Relaxed structures from a DFT study of Si at the coincidence interface of Rh(111) with β-Si3N4(0001)

They can include metastable forms and reference structures, such as a clean host or a free molecule. Learned potentials proposed many of the starting structures, and made any amorphous part.

A periodic cell (N96Rh124Si73), relaxed in r2SCAN with the first 67 atoms held:
293
Lattice="13.4368 0 0 -6.7184 11.6366 0 0 0 22.7301" pbc="T T T"
Rh 10.272 2.327 1.402
Rh 6.217 4.758 1.366
Rh -0.51 6.887 1.366
Rh 3.595 9.337 1.402
Rh -5.709 11.634 1.366
Rh -0.433 11.614 1.402
Rh -0.466 2.345 1.535
Rh 4.921 2.306 1.535
Rh 8.904 4.659 1.485
Rh 2.261 6.991 1.535
Rh -1.768 9.264 1.485
Rh 6.298 9.356 1.485
Rh 11.728 0.051 1.618
Rh 7.529 2.377 1.618
Rh 0.896 9.215 1.618
Rh 3.647 0.031 1.661
Rh 8.957 0.002 1.681
Rh 2.267 2.318 1.717
Rh -1.8 4.586 1.661
Rh 0.871 4.637 1.717
Rh 3.578 4.687 1.717
Rh -3.114 6.835 1.651
Rh 4.869 7.025 1.661
Rh 7.474 7.039 1.651
Rh -4.362 9.404 1.651
N 11.208 1.064 20.898
N 2.041 1.397 20.892
N 6.912 1.42 20.898
N 4.489 4.951 20.892
N 0.186 5.294 20.892
N 8.804 5.269 20.897
N -2.246 8.872 20.897
N 6.876 9.138 20.897
N 2.033 9.158 20.898
Si 5.164 1.6 20.961
Si -1.199 2.488 20.961
Si 9.484 3.67 20.998
Si -1.53 5.523 21.014
Si 5.545 6.323 21.014
Si 2.751 7.554 20.961
Si 5.152 9.348 20.998
Si -1.201 10.26 20.998
Si -4.018 11.432 21.014
N -2.229 3.908 21.07
N 4.496 7.736 21.07
N -2.269 11.634 21.07
N 2.239 3.881 22.198
N 8.957 0.002 22.286
Si 10.708 0.246 22.33
Si 7.87 1.396 22.33
Si 1.521 2.25 22.301
N -0.155 2.424 22.279
N 4.697 2.535 22.279
Si 4.01 4.075 22.301
Si 1.185 5.318 22.301
N 2.175 6.682 22.279
N -4.48 7.76 22.282
Si 1.574 10 22.33
N 9.006 2.753 22.417
Si 8.342 6.039 22.371
N 6.59 6.101 22.415
N -1.86 6.539 22.415
Si -2.683 8.087 22.371
Si 7.775 9.152 22.371
N 4.597 10.22 22.417
N -0.169 10.305 22.417
N -4.733 10.638 22.415
Rh 6.285 1.533 3.691
Rh 11.616 1.553 3.688
Rh 8.928 6.186 3.748
Rh -3.103 8.522 3.747
Rh 2.25 8.559 3.691
Rh 7.606 8.572 3.747
Rh 0.88 1.536 3.761
Rh 3.629 1.557 3.821
Rh 8.955 1.565 3.797
Rh -0.47 3.838 3.826
Rh 4.947 3.878 3.763
Rh 7.602 3.885 3.809
Rh 10.296 3.857 3.804
Rh -1.78 6.194 3.789
Rh 0.885 6.227 3.759
Rh 3.555 6.248 3.823
Rh 6.251 6.203 3.791
Rh -0.447 8.524 3.811
Rh 4.906 8.552 3.797
Rh -4.476 10.881 3.791
Rh -1.771 10.871 3.803
Rh 0.883 10.856 3.797
Rh 3.592 10.86 3.802
Rh 6.279 10.869 3.811
Rh 2.239 3.878 3.882
Rh 2.222 0.774 5.927
Rh -0.446 5.449 5.927
Rh 4.937 5.421 5.928
Rh 8.955 7.761 5.88
Rh 4.948 0.796 5.989
Rh 7.619 0.792 5.957
Rh 10.307 0.766 5.958
Rh 12.975 0.78 5.978
Rh 0.873 3.109 6.026
Rh 3.588 3.085 6.026
Rh 6.274 3.094 5.982
Rh 8.967 3.114 5.995
Rh 11.647 3.077 5.994
Rh 2.251 5.447 6.023
Rh 7.608 5.429 5.964
Rh 10.291 5.435 5.96
Rh -1.79 7.759 5.964
Rh 0.899 7.768 5.981
Rh 3.557 7.771 5.99
Rh 6.274 7.767 5.958
Rh -5.824 10.091 5.967
Rh -3.135 10.08 5.961
Rh -0.463 10.09 5.995
Rh 2.221 10.084 5.958
Rh 4.927 10.073 5.996
Rh 0.873 0.005 8.133
Rh 3.545 0.031 8.091
Rh 8.957 0.002 8.133
Rh 6.276 4.634 8.135
Rh -1.75 4.673 8.096
Rh 4.918 6.939 8.093
Rh -3.178 7.006 8.129
Rh -0.439 7 8.134
Rh 7.651 7.006 8.125
Rh -4.482 9.265 8.13
Rh 6.269 0.047 8.158
Rh 2.228 2.312 8.176
Rh 10.338 2.307 8.162
Rh 7.647 2.374 8.194
Rh 0.886 4.672 8.173
Rh 3.597 4.656 8.171
Rh 8.995 4.675 8.18
Rh -1.831 9.335 8.178
Rh 0.833 9.316 8.195
Rh 3.541 9.286 8.16
Rh 6.264 9.268 8.179
Rh 4.947 11.585 8.192
Rh -0.43 2.322 8.288
Rh 4.92 2.346 8.289
Rh 2.222 6.97 8.285
Si 2.24 3.878 10.088
Rh 6.339 6.203 10.179
Rh -1.827 6.271 10.181
Rh -4.515 10.809 10.178
Rh 9.007 1.558 10.328
Rh 10.506 3.841 10.285
Rh 4.792 8.378 10.286
Rh 3.561 10.815 10.329
Rh 0.866 10.904 10.327
Rh -1.86 11.055 10.285
Rh 11.629 1.405 10.369
Rh 6.404 1.616 10.372
Rh 2.117 8.612 10.369
Rh 6.248 10.77 10.449
Rh 0.875 1.407 10.534
Rh 5.056 3.936 10.53
Rh 7.701 3.907 10.459
Rh 8.993 6.217 10.465
Rh 0.778 6.29 10.53
Rh 7.597 8.496 10.471
Rh -3.163 8.562 10.471
Rh -0.518 8.602 10.45
Rh 3.44 1.856 10.585
Rh -0.109 3.845 10.587
Rh 3.385 5.933 10.586
N 2.087 1.375 12.279
Si 9.331 3.686 12.321
N 4.479 4.998 12.277
N 0.148 5.258 12.276
N 8.655 5.274 12.286
Si -1.58 5.553 12.31
Si 5.599 6.346 12.31
N -2.184 8.738 12.29
N 6.959 9.255 12.29
Si 5.247 9.469 12.321
Si -1.143 10.114 12.321
Si -4.022 11.369 12.312
N 11.243 1.212 12.393
N 6.764 1.371 12.394
Si 5.073 1.583 12.366
Si -1.164 2.57 12.365
N 11.102 3.939 12.37
Si 2.809 7.481 12.366
N 4.58 7.809 12.37
N 2.148 9.051 12.392
N -2.245 11.521 12.371
N 8.957 -0.001 13.609
N 2.238 3.878 13.617
Si 10.7 0.24 13.674
Si 7.878 1.388 13.674
Si 1.562 2.281 13.688
N 8.884 2.829 13.749
Si 3.959 4.09 13.687
Si 1.194 5.262 13.687
Si 8.236 6.163 13.708
N 8.957 7.755 13.663
Si -2.741 7.928 13.71
Si 7.939 9.176 13.71
Si 1.576 10.007 13.673
N -0.175 10.157 13.748
N 4.727 10.285 13.748
N -0.168 2.501 13.782
N 4.634 2.482 13.781
N 6.514 6.338 13.777
N -2.03 6.351 13.778
N 2.249 6.652 13.781
N -4.487 10.58 13.779
N 4.49 -0.001 15.153
N 11.198 1.04 15.168
N 2.011 1.415 15.155
N 6.936 1.421 15.168
Si 5.194 1.613 15.188
Si -1.201 2.452 15.188
Si 9.435 3.685 15.174
N 11.191 3.869 15.153
N 4.485 4.913 15.154
N 0.219 5.307 15.154
N 8.724 5.295 15.16
Si -1.531 5.477 15.193
Si 5.508 6.344 15.192
Si 2.723 7.571 15.188
N 4.473 7.767 15.152
N -2.232 8.787 15.161
N 2.019 9.176 15.167
N 6.941 9.189 15.162
Si 5.191 9.38 15.174
Si -1.191 10.207 15.174
Si -3.979 11.451 15.193
N 8.957 0 16.591
Si 10.703 0.191 16.598
Si 7.918 1.417 16.598
Si 1.53 2.268 16.598
N -0.221 2.442 16.624
N 4.713 2.467 16.624
N 8.941 2.851 16.624
N 2.239 3.879 16.587
Si 3.988 4.071 16.597
Si 1.198 5.298 16.598
Si 8.248 6.148 16.605
N -2.007 6.341 16.632
N 6.494 6.324 16.631
N 2.224 6.728 16.624
N -4.48 7.758 16.602
Si -2.731 7.948 16.606
Si 7.918 9.177 16.606
Si 1.531 10.029 16.598
N -0.222 10.197 16.623
N 4.715 10.225 16.623
N -4.49 10.607 16.633
N 11.211 1.026 18.045
N 2.001 1.408 18.042
N 6.942 1.44 18.046
N 4.498 4.909 18.042
N 0.217 5.322 18.042
N 8.722 5.29 18.049
N -2.224 8.789 18.049
N 2 9.173 18.045
N 6.937 9.197 18.049
N 4.477 -0.001 18.086
Si 5.188 1.609 18.064
Si -1.203 2.461 18.063
Si 9.449 3.688 18.073
N -2.241 3.882 18.086
Si -1.535 5.494 18.086
Si 5.523 6.34 18.085
Si 2.73 7.569 18.063
N 4.48 7.758 18.086
Si 5.185 9.367 18.073
Si -1.201 10.22 18.073
Si -3.991 11.441 18.086
N 8.957 0.001 19.509
Si 10.706 0.184 19.481
Si 7.925 1.425 19.481
Si 1.523 2.269 19.477
N -0.226 2.452 19.495
N 4.708 2.46 19.495
N 8.961 2.844 19.524
N 2.239 3.88 19.492
Si 3.992 4.066 19.477
Si 1.201 5.305 19.477
Si 8.258 6.146 19.492
N 6.508 6.319 19.532
N -2.009 6.358 19.533
N 2.234 6.729 19.495
N -4.48 7.759 19.511
Si -2.733 7.96 19.492
Si 7.909 9.171 19.492
Si 1.522 10.032 19.48
N -0.226 10.22 19.523
N 4.698 10.212 19.523
N -4.502 10.6 19.533

A periodic cell (N96Rh124Si73), relaxed in r2SCAN with the first 67 atoms held:
293
Lattice="13.4368 0 0 -6.7184 11.6366 0 0 0 22.7301" pbc="T T T"
Rh 10.272 2.327 1.402
Rh 6.217 4.758 1.366
Rh -0.51 6.887 1.366
Rh 3.595 9.337 1.402
Rh -5.709 11.634 1.366
Rh -0.433 11.614 1.402
Rh -0.466 2.345 1.535
Rh 4.921 2.306 1.535
Rh 8.904 4.659 1.485
Rh 2.261 6.991 1.535
Rh -1.768 9.264 1.485
Rh 6.298 9.356 1.485
Rh 11.728 0.051 1.618
Rh 7.529 2.377 1.618
Rh 0.896 9.215 1.618
Rh 3.647 0.031 1.661
Rh 8.957 0.002 1.681
Rh 2.267 2.318 1.717
Rh -1.8 4.586 1.661
Rh 0.871 4.637 1.717
Rh 3.578 4.687 1.717
Rh -3.114 6.835 1.651
Rh 4.869 7.025 1.661
Rh 7.474 7.039 1.651
Rh -4.362 9.404 1.651
N 11.208 1.064 20.898
N 2.041 1.397 20.892
N 6.912 1.42 20.898
N 4.489 4.951 20.892
N 0.186 5.294 20.892
N 8.804 5.269 20.897
N -2.246 8.872 20.897
N 6.876 9.138 20.897
N 2.033 9.158 20.898
Si 5.164 1.6 20.961
Si -1.199 2.488 20.961
Si 9.484 3.67 20.998
Si -1.53 5.523 21.014
Si 5.545 6.323 21.014
Si 2.751 7.554 20.961
Si 5.152 9.348 20.998
Si -1.201 10.26 20.998
Si -4.018 11.432 21.014
N -2.229 3.908 21.07
N 4.496 7.736 21.07
N -2.269 11.634 21.07
N 2.239 3.881 22.198
N 8.957 0.002 22.286
Si 10.708 0.246 22.33
Si 7.87 1.396 22.33
Si 1.521 2.25 22.301
N -0.155 2.424 22.279
N 4.697 2.535 22.279
Si 4.01 4.075 22.301
Si 1.185 5.318 22.301
N 2.175 6.682 22.279
N -4.48 7.76 22.282
Si 1.574 10 22.33
N 9.006 2.753 22.417
Si 8.342 6.039 22.371
N 6.59 6.101 22.415
N -1.86 6.539 22.415
Si -2.683 8.087 22.371
Si 7.775 9.152 22.371
N 4.597 10.22 22.417
N -0.169 10.305 22.417
N -4.733 10.638 22.415
Rh 6.28 1.544 3.701
Rh 11.615 1.558 3.688
Rh 8.927 6.186 3.74
Rh -3.098 8.526 3.74
Rh 2.245 8.564 3.693
Rh 7.604 8.577 3.744
Rh 0.881 1.539 3.76
Rh 3.626 1.562 3.824
Rh 8.95 1.573 3.798
Rh -0.471 3.845 3.829
Rh 4.945 3.886 3.766
Rh 7.601 3.898 3.815
Rh 10.298 3.863 3.804
Rh -1.781 6.198 3.791
Rh 0.88 6.232 3.76
Rh 6.249 6.202 3.786
Rh 3.556 6.251 3.825
Rh -0.451 8.528 3.809
Rh 4.903 8.556 3.788
Rh -4.476 10.885 3.787
Rh -1.778 10.876 3.808
Rh 0.878 10.865 3.797
Rh 3.591 10.866 3.803
Rh 6.281 10.872 3.8
Rh 2.238 3.884 3.876
Rh -4.478 7.766 5.856
Rh 6.269 7.778 5.947
Rh 2.218 0.797 5.951
Rh 4.949 0.803 5.989
Rh 7.615 0.803 5.959
Rh 10.302 0.776 5.96
Rh 12.971 0.787 5.964
Rh 0.872 3.115 6.013
Rh 3.59 3.094 6.016
Rh 6.272 3.106 5.992
Rh 8.96 3.124 5.992
Rh 11.639 3.086 5.995
Rh -3.142 5.442 5.963
Rh -0.429 5.448 5.954
Rh 4.921 5.427 5.957
Rh 7.605 5.446 5.966
Rh 2.25 5.459 6.011
Rh -1.787 7.763 5.967
Rh 0.901 7.781 5.985
Rh 3.559 7.789 5.981
Rh -5.827 10.099 5.963
Rh -3.134 10.091 5.954
Rh -0.461 10.101 5.994
Rh 2.212 10.095 5.955
Rh 4.923 10.083 5.976
Rh 0.87 0.016 8.123
Rh 3.542 0.036 8.1
Rh 8.941 0.021 8.137
Rh -1.754 4.68 8.1
Rh -3.177 7.016 8.126
Rh -0.436 7.01 8.135
Rh 4.912 6.966 8.097
Rh 7.656 7.015 8.076
Rh -4.473 9.272 8.091
Rh 3.536 9.313 8.15
Rh 6.256 0.063 8.163
Rh 2.226 2.33 8.168
Rh 10.324 2.325 8.157
Rh 7.642 2.399 8.205
Rh 0.899 4.677 8.163
Rh 3.59 4.661 8.161
Rh 6.28 4.665 8.152
Rh 8.991 4.688 8.184
Rh -1.831 9.349 8.18
Rh 0.825 9.337 8.202
Rh 6.274 9.263 8.19
Rh 4.923 11.606 8.154
Rh -0.43 2.331 8.269
Rh 4.92 2.365 8.279
Rh 2.223 6.985 8.268
Rh -1.833 6.283 10.189
Rh 6.36 6.338 10.202
Rh -4.615 10.714 10.199
Rh 8.993 1.596 10.339
Rh 2.241 3.889 10.295
Rh 10.479 3.858 10.294
Rh 4.788 8.441 10.291
Rh 3.539 10.847 10.302
Rh 6.223 10.777 10.341
Rh 0.841 10.927 10.337
Rh -1.883 11.028 10.29
Rh 11.632 1.426 10.355
Rh 6.387 1.658 10.375
Rh -0.52 8.588 10.445
Rh 2.095 8.634 10.369
Rh 0.95 1.438 10.498
Rh 3.577 1.741 10.522
Rh -0.284 3.819 10.518
Rh 4.989 3.994 10.491
Rh 7.687 3.982 10.476
Rh 3.462 6.123 10.504
Rh 0.805 6.218 10.505
Rh 8.967 6.288 10.478
Rh -3.18 8.565 10.467
Si 7.613 8.551 10.725
N 2.086 1.339 12.273
Si 9.314 3.67 12.323
N 4.496 4.989 12.279
N 0.152 5.255 12.27
N 8.621 5.255 12.274
Si -1.571 5.541 12.309
Si 5.596 6.34 12.322
N -2.18 8.698 12.296
Si 5.324 9.461 12.321
Si -1.143 10.073 12.326
Si -4.04 11.329 12.308
N 11.236 1.2 12.385
N 6.771 1.319 12.389
Si 5.076 1.519 12.376
Si -1.188 2.567 12.366
N 11.08 3.938 12.382
Si 2.83 7.494 12.369
N 4.593 7.821 12.387
N 2.136 9.043 12.393
N 7.019 9.062 12.361
N -2.257 11.468 12.382
N 2.245 3.858 13.579
N 2.252 11.616 13.616
Si 10.715 0.221 13.668
Si 7.883 1.363 13.676
Si 1.564 2.256 13.67
Si 3.972 4.073 13.672
Si 1.2 5.25 13.673
Si 8.233 6.129 13.717
N -4.45 7.706 13.703
Si -2.72 7.896 13.723
Si 1.577 9.993 13.677
N 4.785 10.281 13.739
N -0.168 2.491 13.766
N 4.642 2.457 13.769
N 8.876 2.813 13.752
N -2.012 6.326 13.784
N 6.517 6.317 13.789
N 2.262 6.638 13.769
Si 7.971 9.114 13.78
N -0.174 10.138 13.752
N -4.495 10.549 13.792
N 2.01 1.401 15.148
N 4.487 4.894 15.148
N 0.231 5.289 15.149
N 11.205 1.024 15.163
N 6.939 1.4 15.169
Si 5.196 1.597 15.187
Si -1.194 2.435 15.182
Si 9.439 3.663 15.178
N 11.196 3.849 15.154
N 8.726 5.269 15.168
Si -1.52 5.455 15.195
Si 5.509 6.326 15.196
Si 2.727 7.555 15.184
N 4.477 7.754 15.154
N -2.222 8.77 15.168
N 2.026 9.162 15.168
N 6.95 9.157 15.197
Si 5.203 9.364 15.178
Si -1.188 10.193 15.177
Si -3.98 11.435 15.195
N -2.229 11.62 15.154
Si 10.707 0.181 16.596
Si 7.921 1.402 16.601
Si 1.533 2.256 16.592
N -0.217 2.429 16.62
N 4.717 2.455 16.621
N 8.946 2.834 16.629
N 2.243 3.865 16.579
Si 3.991 4.058 16.594
Si 1.204 5.285 16.595
Si 8.251 6.133 16.608
N -1.999 6.326 16.631
N 6.497 6.309 16.635
N 2.228 6.716 16.622
N 8.964 7.743 16.617
Si -2.724 7.933 16.611
Si 7.926 9.162 16.633
Si 1.536 10.017 16.598
N -0.217 10.188 16.625
N 4.72 10.215 16.622
N -4.486 10.597 16.641
N 2.243 11.624 16.591
N 11.214 1.018 18.042
N 2.003 1.402 18.041
N 6.944 1.432 18.047
N 4.499 4.901 18.038
N 0.222 5.312 18.04
N 2.003 9.164 18.046
Si 5.191 1.602 18.064
Si -1.199 2.452 18.06
Si 9.453 3.678 18.075
N 11.199 3.873 18.086
N 8.724 5.279 18.053
Si -1.53 5.484 18.087
Si 5.525 6.331 18.086
Si 2.733 7.561 18.062
N 4.483 7.75 18.086
N -2.219 8.78 18.05
N 6.938 9.189 18.063
Si 5.186 9.36 18.076
Si -1.197 10.213 18.073
Si -3.987 11.436 18.089
N -2.238 11.629 18.088
Si 10.707 0.181 19.48
Si 7.926 1.42 19.482
Si 1.524 2.265 19.475
N -0.225 2.448 19.493
N 4.709 2.456 19.493
N 8.963 2.839 19.526
N 2.24 3.877 19.49
Si 3.993 4.063 19.476
Si 1.202 5.301 19.477
Si 8.259 6.141 19.492
N 6.509 6.314 19.533
N -2.006 6.354 19.531
N 2.236 6.724 19.496
N -4.478 7.755 19.517
Si -2.73 7.956 19.494
Si 7.913 9.168 19.501
Si 1.524 10.028 19.479
N -0.224 10.216 19.524
N 4.698 10.209 19.523
N -4.5 10.596 19.536
N 2.24 11.634 19.508

A periodic cell (N96Rh124Si73), relaxed in r2SCAN with the first 67 atoms held:
293
Lattice="13.4368 0 0 -6.7184 11.6366 0 0 0 22.7301" pbc="T T T"
Rh 10.272 2.327 1.402
Rh 6.217 4.758 1.366
Rh -0.51 6.887 1.366
Rh 3.595 9.337 1.402
Rh -5.709 11.634 1.366
Rh -0.433 11.614 1.402
Rh -0.466 2.345 1.535
Rh 4.921 2.306 1.535
Rh 8.904 4.659 1.485
Rh 2.261 6.991 1.535
Rh -1.768 9.264 1.485
Rh 6.298 9.356 1.485
Rh 11.728 0.051 1.618
Rh 7.529 2.377 1.618
Rh 0.896 9.215 1.618
Rh 3.647 0.031 1.661
Rh 8.957 0.002 1.681
Rh 2.267 2.318 1.717
Rh -1.8 4.586 1.661
Rh 0.871 4.637 1.717
Rh 3.578 4.687 1.717
Rh -3.114 6.835 1.651
Rh 4.869 7.025 1.661
Rh 7.474 7.039 1.651
Rh -4.362 9.404 1.651
N 11.208 1.064 20.898
N 2.041 1.397 20.892
N 6.912 1.42 20.898
N 4.489 4.951 20.892
N 0.186 5.294 20.892
N 8.804 5.269 20.897
N -2.246 8.872 20.897
N 6.876 9.138 20.897
N 2.033 9.158 20.898
Si 5.164 1.6 20.961
Si -1.199 2.488 20.961
Si 9.484 3.67 20.998
Si -1.53 5.523 21.014
Si 5.545 6.323 21.014
Si 2.751 7.554 20.961
Si 5.152 9.348 20.998
Si -1.201 10.26 20.998
Si -4.018 11.432 21.014
N -2.229 3.908 21.07
N 4.496 7.736 21.07
N -2.269 11.634 21.07
N 2.239 3.881 22.198
N 8.957 0.002 22.286
Si 10.708 0.246 22.33
Si 7.87 1.396 22.33
Si 1.521 2.25 22.301
N -0.155 2.424 22.279
N 4.697 2.535 22.279
Si 4.01 4.075 22.301
Si 1.185 5.318 22.301
N 2.175 6.682 22.279
N -4.48 7.76 22.282
Si 1.574 10 22.33
N 9.006 2.753 22.417
Si 8.342 6.039 22.371
N 6.59 6.101 22.415
N -1.86 6.539 22.415
Si -2.683 8.087 22.371
Si 7.775 9.152 22.371
N 4.597 10.22 22.417
N -0.169 10.305 22.417
N -4.733 10.638 22.415
Rh 6.284 1.529 3.692
Rh 11.614 1.544 3.69
Rh 8.924 6.18 3.745
Rh -3.104 8.515 3.749
Rh 2.246 8.554 3.689
Rh 0.879 1.528 3.767
Rh 3.626 1.55 3.825
Rh 8.95 1.559 3.799
Rh -0.476 3.831 3.819
Rh 4.946 3.875 3.763
Rh 7.6 3.885 3.805
Rh 10.293 3.853 3.8
Rh -1.784 6.189 3.789
Rh 0.878 6.225 3.761
Rh 3.557 6.244 3.82
Rh 6.25 6.198 3.792
Rh -0.454 8.52 3.805
Rh 4.902 8.544 3.803
Rh 7.606 8.566 3.756
Rh -4.476 10.871 3.794
Rh -1.774 10.866 3.802
Rh 0.881 10.851 3.796
Rh 3.587 10.852 3.803
Rh 6.279 10.859 3.81
Rh 2.237 3.875 3.869
Rh 2.219 0.78 5.947
Rh -0.43 5.429 5.948
Rh 8.957 7.754 5.877
Rh 4.947 0.784 5.99
Rh 7.614 0.783 5.959
Rh 10.301 0.756 5.956
Rh 12.967 0.774 5.991
Rh 0.87 3.092 5.993
Rh 3.585 3.081 6.006
Rh 6.27 3.085 5.981
Rh 8.958 3.107 5.989
Rh 11.635 3.067 5.981
Rh 2.247 5.441 6.004
Rh 4.917 5.406 5.952
Rh 7.602 5.422 5.963
Rh 10.294 5.426 5.963
Rh -1.787 7.745 5.963
Rh 0.893 7.763 5.978
Rh 3.557 7.768 5.988
Rh 6.274 7.761 5.956
Rh -5.825 10.09 5.974
Rh -3.137 10.075 5.963
Rh -0.466 10.08 5.994
Rh 2.215 10.076 5.96
Rh 4.929 10.07 5.99
Rh 0.867 0.004 8.138
Rh 3.542 0.017 8.096
Rh 2.219 2.309 8.145
Rh -1.761 4.648 8.083
Rh 6.266 4.623 8.139
Rh 4.93 6.936 8.094
Rh -3.175 7.003 8.117
Rh -0.417 6.983 8.148
Rh 7.656 7.002 8.12
Rh -4.479 9.258 8.139
Rh 2.23 11.62 8.144
Rh 6.261 0.035 8.162
Rh 10.323 2.284 8.155
Rh 7.639 2.359 8.189
Rh 0.902 4.67 8.159
Rh 3.587 4.658 8.173
Rh 8.991 4.662 8.176
Rh 2.227 6.983 8.216
Rh -1.827 9.319 8.181
Rh 0.826 9.315 8.199
Rh 3.554 9.283 8.156
Rh 6.261 9.255 8.186
Rh 4.941 11.565 8.196
Rh -0.436 2.313 8.259
Rh 4.908 2.347 8.269
Rh -1.826 6.202 10.177
Rh 6.364 6.19 10.178
Rh -4.526 10.798 10.188
Rh 8.982 1.533 10.32
Rh 2.219 3.801 10.274
Rh 10.455 3.806 10.289
Rh 4.761 8.331 10.296
Rh 3.544 10.781 10.341
Rh -1.866 11.021 10.294
Rh 11.605 1.369 10.36
Rh 6.378 1.629 10.364
Rh -0.322 3.874 10.419
Rh 7.673 3.906 10.446
Rh -3.139 8.547 10.444
Rh 2.083 8.612 10.363
Rh 0.81 10.875 10.353
Rh 0.906 1.468 10.541
Rh 3.548 1.699 10.509
Rh 4.925 4.016 10.491
Rh 8.989 6.201 10.456
Rh -0.501 8.454 10.523
Rh 7.595 8.486 10.464
Rh 6.253 10.753 10.461
Rh 3.075 6.127 10.563
Si 0.663 6.163 10.685
N 2.087 1.372 12.286
Si -1.15 2.554 12.337
Si 9.341 3.694 12.327
N 4.447 5.017 12.278
N 8.669 5.277 12.291
N 0.184 5.451 12.317
Si -1.579 5.559 12.325
Si 5.595 6.329 12.301
N -2.101 8.699 12.263
N 6.975 9.282 12.273
Si 5.26 9.482 12.316
Si -1.095 10.11 12.318
Si -4.014 11.374 12.314
N 11.257 1.202 12.388
N 6.772 1.378 12.391
Si 5.079 1.555 12.372
N 11.126 3.933 12.373
Si 2.869 7.528 12.428
N 4.618 7.821 12.386
N 2.17 9.071 12.404
N -2.232 11.493 12.384
N 8.967 0.01 13.617
N 2.235 3.896 13.601
N -4.465 7.768 13.644
Si 10.709 0.244 13.674
Si 7.885 1.395 13.674
Si 1.569 2.29 13.682
Si 3.967 4.099 13.676
Si 1.216 5.304 13.721
Si 8.245 6.172 13.704
Si -2.721 7.931 13.697
Si 7.951 9.187 13.701
Si 1.594 10.017 13.688
N 4.739 10.291 13.749
N -0.162 2.522 13.762
N 4.63 2.479 13.768
N 8.894 2.834 13.75
N -2.048 6.342 13.79
N 6.521 6.336 13.771
N 2.283 6.676 13.814
N -0.155 10.163 13.761
N -4.472 10.584 13.781
N 4.497 0.006 15.154
N 11.21 1.047 15.164
N 2.015 1.424 15.153
N 6.94 1.431 15.166
Si 5.197 1.621 15.184
Si -1.193 2.462 15.177
Si 9.439 3.693 15.175
N 11.196 3.875 15.155
N 4.493 4.914 15.151
N 0.224 5.323 15.167
N 8.73 5.304 15.16
Si -1.531 5.482 15.202
Si 5.518 6.345 15.189
Si 2.742 7.587 15.218
N 4.489 7.776 15.165
N -2.221 8.791 15.153
N 2.037 9.188 15.183
N 6.953 9.194 15.154
Si 5.205 9.388 15.174
Si -1.182 10.214 15.176
Si -3.972 11.459 15.193
N 8.964 0.011 16.593
Si 10.711 0.2 16.596
Si 7.922 1.425 16.598
Si 1.534 2.275 16.596
N -0.217 2.45 16.617
N 4.716 2.472 16.621
N 8.945 2.858 16.623
N 2.243 3.887 16.584
Si 3.994 4.076 16.595
Si 1.203 5.306 16.609
Si 8.253 6.154 16.605
N -2.004 6.348 16.637
N 6.5 6.327 16.632
N 2.231 6.734 16.64
N -4.474 7.763 16.597
Si -2.726 7.955 16.601
Si 7.925 9.182 16.602
Si 1.538 10.04 16.607
N -0.216 10.204 16.628
N 4.726 10.234 16.622
N -4.484 10.614 16.631
N 11.215 1.032 18.045
N 2.002 1.413 18.041
N 6.944 1.445 18.044
N 4.502 4.912 18.041
N 0.219 5.325 18.047
N 8.726 5.295 18.049
N -2.222 8.794 18.047
N 6.942 9.2 18.045
N 4.479 0.003 18.086
Si 5.19 1.613 18.061
Si -1.198 2.466 18.06
Si 9.453 3.693 18.073
N -2.238 3.886 18.086
Si -1.533 5.498 18.089
Si 5.527 6.344 18.085
Si 2.736 7.576 18.075
N 4.485 7.763 18.09
N 2.006 9.179 18.052
Si 5.191 9.373 18.072
Si -1.198 10.225 18.074
Si -3.989 11.446 18.086
N 8.959 0.005 19.51
Si 10.708 0.187 19.479
Si 7.926 1.427 19.48
Si 1.525 2.271 19.477
N -0.225 2.455 19.494
N 4.709 2.461 19.494
N 8.963 2.847 19.523
N 2.241 3.882 19.491
Si 3.994 4.068 19.476
Si 1.202 5.306 19.481
Si 8.259 6.147 19.493
N 6.51 6.321 19.533
N -2.008 6.361 19.534
N 2.236 6.729 19.499
N -4.479 7.761 19.512
Si -2.732 7.963 19.491
Si 7.91 9.173 19.492
Si 1.524 10.037 19.484
N -0.224 10.223 19.525
N 4.702 10.216 19.523
N -4.502 10.602 19.532
